Relaxed structures from a DFT study of Ru at the Σ5 (310)[001] symmetric tilt grain boundary in bcc Mo

They can include metastable forms and reference structures, such as a clean host or a free molecule. Learned potentials proposed many of the starting structures, and made any amorphous part.

A bicrystal and its third vector (Mo129Ru), relaxed in r2SCAN:
130
Lattice="7.8769 4.9818 -0.0055 -7.8769 4.9818 0.0077 -0.0221 0.0057 26.3781" pbc="T T T"
Mo -4.726 4.44 0.007
Mo -1.577 4.444 0.005
Mo 1.573 4.445 0.002
Mo 0.001 9.427 0
Mo -1.993 1.497 1.2
Mo 1.157 1.498 1.195
Mo -3.568 6.478 1.194
Mo -0.416 6.48 1.194
Mo 2.734 6.478 1.194
Mo -3.472 3.495 2.12
Mo -0.321 3.494 2.118
Mo 2.83 3.494 2.112
Mo -1.897 8.476 2.113
Mo 1.254 8.476 2.111
Mo -0.335 0.484 3.119
Mo -5.06 5.466 3.122
Mo -1.909 5.466 3.114
Mo 1.242 5.465 3.114
Mo 4.393 5.465 3.113
Mo -1.9 2.493 4.122
Mo 1.251 2.493 4.117
Mo -3.476 7.475 4.115
Mo -0.324 7.475 4.116
Mo 2.826 7.475 4.116
Mo -6.628 4.478 5.105
Mo -3.476 4.48 5.109
Mo -0.327 4.478 5.105
Mo 2.823 4.476 5.101
Mo 5.975 4.478 5.094
Mo -0.328 1.487 6.102
Mo -5.054 6.468 6.104
Mo -1.903 6.469 6.102
Mo 1.248 6.47 6.096
Mo 4.398 6.469 6.094
Mo -5.053 3.486 7.106
Mo -1.903 3.486 7.107
Mo 1.249 3.486 7.1
Mo 4.399 3.486 7.095
Mo -0.328 8.469 7.104
Mo -6.623 5.481 8.1
Mo -3.479 5.482 8.105
Mo -0.329 5.473 8.093
Mo 2.819 5.48 8.089
Mo 5.973 5.476 8.102
Mo -3.475 2.484 9.085
Mo -0.325 2.474 9.092
Mo 2.834 2.48 9.087
Mo -1.897 7.464 9.088
Mo 1.249 7.463 9.083
Mo -5.078 4.48 10.09
Mo -1.919 4.486 10.092
Mo 1.249 4.481 10.086
Mo 4.384 4.501 10.068
Mo -0.335 9.473 10.085
Mo -1.9 1.461 11.098
Mo 1.265 1.482 11.087
Mo -0.303 6.44 11.068
Mo -3.438 6.484 11.112
Mo 2.829 6.461 11.077
Ru -1.945 8.469 11.94
Mo -3.582 3.471 12.001
Mo -0.415 3.48 12.003
Mo 2.773 3.487 11.987
Mo 1.117 8.458 12.002
Mo -0.01 0.58 13.222
Mo -4.745 5.523 13.191
Mo 1.55 5.527 13.179
Mo 4.702 5.531 13.204
Mo -1.606 5.554 13.167
Mo -1.232 8.465 14.328
Mo -2.77 3.499 14.385
Mo 0.378 3.501 14.385
Mo 3.517 3.483 14.393
Mo 1.95 8.47 14.38
Mo -1.3 1.492 15.298
Mo 1.855 1.494 15.294
Mo -2.874 6.473 15.309
Mo 0.27 6.489 15.281
Mo 3.431 6.474 15.286
Mo -4.435 4.503 16.302
Mo -1.281 4.505 16.303
Mo 1.869 4.506 16.3
Mo 5.026 4.498 16.285
Mo 0.287 9.481 16.286
Mo -2.868 2.492 17.302
Mo 0.281 2.492 17.303
Mo 3.43 2.492 17.304
Mo -1.293 7.479 17.291
Mo 1.855 7.476 17.3
Mo -6.019 5.492 18.289
Mo -2.867 5.489 18.286
Mo 0.284 5.493 18.279
Mo 3.435 5.492 18.279
Mo 6.585 5.491 18.281
Mo -4.442 3.5 19.281
Mo -1.292 3.5 19.283
Mo 1.859 3.501 19.279
Mo 5.01 3.499 19.269
Mo 0.285 8.483 19.274
Mo 0.283 1.501 20.288
Mo -4.443 6.482 20.293
Mo -1.293 6.483 20.282
Mo 1.857 6.482 20.286
Mo 5.009 6.483 20.283
Mo -6.02 4.492 21.282
Mo -2.868 4.491 21.284
Mo 0.282 4.493 21.283
Mo 3.433 4.492 21.277
Mo 6.583 4.492 21.27
Mo -1.296 2.506 22.269
Mo 1.854 2.506 22.264
Mo -2.871 7.489 22.264
Mo 0.279 7.489 22.262
Mo 3.43 7.489 22.263
Mo 0.289 0.497 23.265
Mo -4.438 5.479 23.267
Mo -1.287 5.479 23.265
Mo 1.864 5.479 23.267
Mo 5.015 5.479 23.265
Mo -2.875 3.507 24.272
Mo 0.275 3.508 24.271
Mo 3.426 3.508 24.267
Mo -1.3 8.489 24.267
Mo 1.851 8.49 24.265
Mo -1.202 1.511 25.192
Mo 1.951 1.51 25.187
Mo -2.778 6.492 25.186
Mo 0.372 6.492 25.186
Mo 3.524 6.492 25.186
Mo 4.704 4.451 26.37
